Relaxed surfaces of BLaO3 (R-3c)

Miller indices refer to the conventional cell with roughly a = 5.2 Å, c = 17.6 Å. A slab's termination, or an adsorbate's site, needn't be the most stable one. Unless it was free, the lattice is the bulk crystal's, which may come from another functional.

A (10-14) slab (8 B, 8 La and 24 O atoms), relaxed in r2SCAN with the first 20 atoms held:
40
Lattice="5.1611 0 0 0 8.509 0 0 0 26.9159" pbc="T T F"
O 1.891 1.291 11.01
O 3.27 5.545 11.01
La 0 0 11.863
B 2.581 2.127 11.863
O 3.96 2.127 11.863
La 0 4.255 11.863
O 1.201 6.382 11.863
B 2.581 6.382 11.863
O 1.891 2.964 12.715
O 3.27 7.218 12.715
O 0.69 0.167 14.201
O 4.472 4.421 14.201
B 0 1.003 15.053
O 3.782 1.003 15.053
La 2.581 3.13 15.053
B 0 5.258 15.053
O 1.379 5.258 15.053
La 2.581 7.385 15.053
O 0.69 1.84 15.906
O 4.472 6.094 15.906
O 1.1 2.551 8.058
O 4.061 6.805 8.058
O 3.894 2.955 8.51
O 1.267 7.209 8.51
La 2.516 0.861 8.726
B 0.079 3.21 8.674
La 2.645 5.115 8.726
B 5.083 7.464 8.674
O 4.735 0.031 9.515
O 0.426 4.285 9.515
O 3.007 3.1 17.4
O 2.155 7.354 17.4
La 0.065 2.27 18.19
B 2.659 4.175 18.242
La 5.097 6.524 18.19
B 2.502 8.43 18.242
O 3.847 0.176 18.406
O 1.314 4.43 18.406
O 1.48 0.58 18.858
O 3.681 4.834 18.858

A (10-11) slab (12 B, 12 La and 36 O atoms), relaxed in r2SCAN with the first 26 atoms held:
60
Lattice="5.1611 0 0 0 12.5071 0 0 0 28.8123" pbc="T T F"
La 0 0 12.236
O 1.891 1.545 12.161
La 2.581 6.254 12.236
O 4.472 7.799 12.161
O 0.69 4.708 12.31
O 3.27 10.962 12.31
B 2.581 1.83 13.321
O 3.96 1.83 13.321
B 0 8.083 13.321
O 1.379 8.083 13.321
O 3.27 5.204 14.331
O 0.69 11.458 14.331
La 0 3.659 14.406
La 2.581 9.913 14.406
O 1.891 2.114 14.481
O 4.472 8.368 14.481
O 1.201 5.489 15.491
B 2.581 5.489 15.491
B 0 11.742 15.491
O 3.782 11.742 15.491
O 4.472 2.61 16.502
O 1.891 8.863 16.502
La 2.581 1.065 16.577
La 0 7.318 16.577
O 3.27 5.773 16.651
O 0.69 12.027 16.651
O 2.246 5.676 8.002
La 5.063 5.037 8.26
O 1.256 1.7 8.434
O 4.304 2.816 8.361
B 0.01 1.852 8.914
B 2.598 6.584 8.967
O 3.93 7.01 9.02
O 1.698 7.006 9.942
La 2.637 2.461 10.028
O 4.739 1.203 10.087
O 0.92 4.157 10.078
La 0.028 8.804 10.134
O 3.149 9.873 10.165
O 3.894 4.59 10.9
B 0.085 4.464 11.117
B 2.548 10.496 11.207
O 1.159 10.627 11.246
O 4.002 9.199 17.566
B 2.614 9.33 17.605
B 5.076 2.855 17.696
O 1.267 2.729 17.913
O 2.012 9.952 18.647
O 4.242 3.161 18.734
O 0.422 6.116 18.726
La 5.133 11.022 18.678
La 2.524 4.857 18.785
O 3.463 0.312 18.87
O 1.232 0.308 19.792
B 2.563 0.734 19.846
B 5.151 5.466 19.899
O 3.905 5.619 20.378
O 0.857 4.502 20.451
La 0.098 2.281 20.552
O 2.915 1.642 20.81

A (11-26) slab (12 B, 12 La and 36 O atoms), relaxed in r2SCAN with the first 26 atoms held:
60
Lattice="8.509 0 0 -3.1305 8.3733 0 0 0 29.5405" pbc="T T F"
O 4.375 1.32 12.278
O 2.081 7.456 12.278
B 0.121 0.045 12.804
B 4.375 0.045 12.804
O 7.793 1.008 13.329
O 5.499 7.143 13.329
O 6.336 3.959 13.719
La -0.882 6.033 13.787
La 3.372 6.033 13.787
O 0.408 8.106 13.855
O 2.081 2.684 14.245
O 1.245 4.922 14.245
B 1.245 3.647 14.77
B 5.499 3.647 14.77
O 5.499 2.372 15.296
O 4.663 4.609 15.296
O 3.205 7.561 15.686
La 3.372 1.261 15.753
La 7.627 1.261 15.753
O 0.408 3.334 15.821
O 1.245 0.15 16.211
O -1.049 6.286 16.211
B -1.886 7.248 16.737
B 2.369 7.248 16.737
O 2.369 5.973 17.262
O 1.532 8.21 17.262
O 0.504 7.616 8.898
B 3.949 0.525 9.443
O 5.254 0.773 9.731
O 2.817 1.221 9.831
O 4.722 6.362 10.029
La -1.549 7.316 10.014
O 1.349 4.518 10.128
La 2.347 6.665 10.087
O 5.876 4.368 10.622
B 4.8 5.155 10.765
B 0.323 4.655 11.017
O -0.202 5.928 11.295
O 3.724 4.863 11.617
La 6.404 2.396 11.742
La 2.264 2.582 11.667
O -0.016 3.55 11.749
O 0.961 0.378 11.752
O 6.761 3.743 17.791
La 0.34 4.897 17.799
O 5.783 6.916 17.788
O 3.021 2.43 17.924
La 4.48 4.711 17.873
O 6.946 1.365 18.245
B 6.422 2.638 18.524
B 1.945 2.138 18.776
O 0.868 2.925 18.918
O 5.396 2.775 19.412
La 4.397 0.629 19.453
O 2.022 0.931 19.511
La 5.163 8.351 19.527
O 3.928 6.073 19.709
O 1.49 6.52 19.81
B 2.795 6.769 20.097
O 3.11 8.05 20.642

A (11-26) slab (18 B, 18 La and 54 O atoms), relaxed in r2SCAN with the first 28 atoms held:
90
Lattice="8.509 0 0 -3.1305 8.3733 0 0 0 35.4398" pbc="T T F"
O 5.499 2.372 15.296
O 4.663 4.609 15.296
O 3.205 7.561 15.686
La 3.372 1.261 15.753
La 7.627 1.261 15.753
O 0.408 3.334 15.821
O 1.245 0.15 16.211
O -1.049 6.286 16.211
B -1.886 7.248 16.737
B 2.369 7.248 16.737
O 2.369 5.973 17.262
O 1.532 8.21 17.262
O 3.205 2.789 17.652
La 0.242 4.862 17.72
La 4.496 4.862 17.72
O 5.787 6.935 17.788
O 7.46 1.514 18.178
O 6.623 3.751 18.178
B 2.369 2.476 18.703
B 6.623 2.476 18.703
O 2.369 1.201 19.229
O 1.532 3.439 19.229
O 0.075 6.39 19.619
La 0.242 0.09 19.686
La 4.496 0.09 19.686
O 5.787 2.164 19.754
O 4.329 5.115 20.144
O 3.493 7.353 20.144
O 0.46 7.642 9.082
B 3.915 0.517 9.649
O 5.225 0.777 9.94
O 4.732 6.225 10.035
O 2.805 1.211 10.085
O 1.266 4.449 10.223
La 2.298 6.633 10.207
La -1.658 7.402 10.267
O 5.638 4.075 10.671
B 4.717 5.038 10.795
B 0.281 4.673 11.135
O -0.172 5.978 11.353
O 0.474 0.771 11.571
La 6.405 2.195 11.746
O 3.624 4.92 11.687
La 2.264 2.699 11.783
O -0.077 3.688 12.014
O 2.155 7.588 12.367
B 0.067 0.011 12.654
O 4.312 1.41 12.687
O -2.609 7.08 12.776
B 4.352 0.063 12.977
O 7.618 0.494 13.494
O 6.194 3.891 13.62
La -0.732 5.73 13.794
La 3.582 6.199 13.802
O 0.371 7.915 13.92
O 1.984 2.544 14.217
O 1.504 4.879 14.31
B 5.449 3.618 14.73
B 1.313 3.595 14.789
B -0.829 6.13 20.651
B 3.544 6.107 20.71
O -1.02 4.845 21.13
O -1.501 7.181 21.223
O 0.113 1.809 21.52
La 5.41 3.525 21.638
La 1.216 3.994 21.646
O 2.798 5.833 21.82
O 4.504 0.857 21.945
B 7.771 1.288 22.462
O 3.092 2.644 22.664
B 3.547 1.34 22.786
O 4.68 8.314 22.753
O 6.837 2.137 23.073
O 0.56 6.036 23.426
La -1.78 7.025 23.657
La 2.587 7.529 23.694
O 5.368 4.804 23.753
O 3.14 0.58 23.869
O 0.655 3.746 24.087
B 0.202 5.051 24.305
B 4.275 4.686 24.645
O 3.354 5.65 24.769
La 2.141 2.323 25.173
La 6.695 3.091 25.232
O -0.783 5.276 25.217
O 0.809 0.14 25.355
O 4.26 3.499 25.405
O 6.898 0.574 25.5
B -0.301 0.834 25.791
O 0.023 2.082 26.358

A (10-17) slab (20 B, 20 La and 60 O atoms), relaxed in r2SCAN with the first 34 atoms held:
100
Lattice="10.3222 0 0 -2.5806 12.0688 0 0 0 26.964" pbc="T T F"
B 2.581 2.052 11.795
O 3.96 2.052 11.795
B 7.742 2.052 11.795
O 9.121 2.052 11.795
O 0.69 8.985 12.319
O 5.851 8.985 12.319
La 0 0 12.357
La 5.161 0 12.357
O 1.891 3.084 12.396
O 7.052 3.084 12.396
O -1.379 10.017 12.92
B 0 10.017 12.92
O 3.782 10.017 12.92
B 5.161 10.017 12.92
O -0.69 4.882 13.443
O 4.472 4.882 13.443
La 2.581 7.966 13.482
La 7.742 7.966 13.482
O 0.69 11.049 13.521
O 5.851 11.049 13.521
B 0 5.914 14.044
O 1.379 5.914 14.044
B 5.161 5.914 14.044
O 6.54 5.914 14.044
O 0.69 0.779 14.568
O 5.851 0.779 14.568
La 2.581 3.862 14.607
La 7.742 3.862 14.607
O -0.69 6.946 14.645
O 4.472 6.946 14.645
B 0 1.811 15.169
O 3.782 1.811 15.169
B 5.161 1.811 15.169
O 8.943 1.811 15.169
O 9 1.227 8.049
O 6.422 1.396 8.011
O 1.059 1.067 8.108
La 7.918 3.261 8.233
B -0.063 1.715 8.411
B 5.332 2.082 8.535
O 4.087 1.626 8.584
O 1.304 9.679 8.905
O -0.161 2.972 9.03
O 5.729 3.348 9.036
O 3.733 9.6 9.019
La 0.085 12.028 9.131
O 6.57 9.343 9.168
La 5 11.709 9.16
B 2.511 10.133 9.342
O -1.416 9.855 9.651
B 7.568 10.139 9.67
O 8.29 4.918 9.995
O 2.523 11.29 10.115
O 3.721 5.726 10.176
La 5.033 7.957 10.202
La 0.135 8.137 10.221
O 7.135 11.346 10.23
O 1.284 5.913 10.285
B 2.564 6.344 10.517
B 7.818 5.996 10.73
O 6.468 6.188 10.885
O 2.7 7.606 11.122
O 1.933 0.97 11.231
O 7.08 1.016 11.157
La 0.007 4.073 11.17
La 5.128 4.082 11.19
O 8.706 6.872 11.33
O 1.616 9.06 15.634
O 0.647 2.892 15.733
O 5.823 2.846 15.807
O 7.622 8.325 15.842
La 5.195 11.849 15.774
La -0.007 11.858 15.794
O 3.855 9.744 16.079
B 2.504 9.935 16.234
B 7.759 9.587 16.447
O 3.187 4.586 16.734
La -0.135 7.795 16.742
O -1.284 10.018 16.679
O 7.799 4.641 16.849
La 5.289 7.975 16.762
O 6.601 10.205 16.788
O 2.033 11.013 16.969
B 2.755 5.792 17.294
O 1.416 6.076 17.313
B 7.811 5.798 17.622
La -0.085 3.903 17.833
La 5.322 4.222 17.804
O 3.752 6.588 17.796
O 7.174 0.514 17.928
O 2.742 0.891 17.934
O 6.589 6.331 17.945
O -1.304 6.252 18.059
B 7.571 1.781 18.429
O 8.816 2.236 18.38
B 2.643 2.147 18.553
La 4.984 0.601 18.731
O 3.902 2.635 18.915
O 1.522 2.796 18.855
O 6.481 2.466 18.953
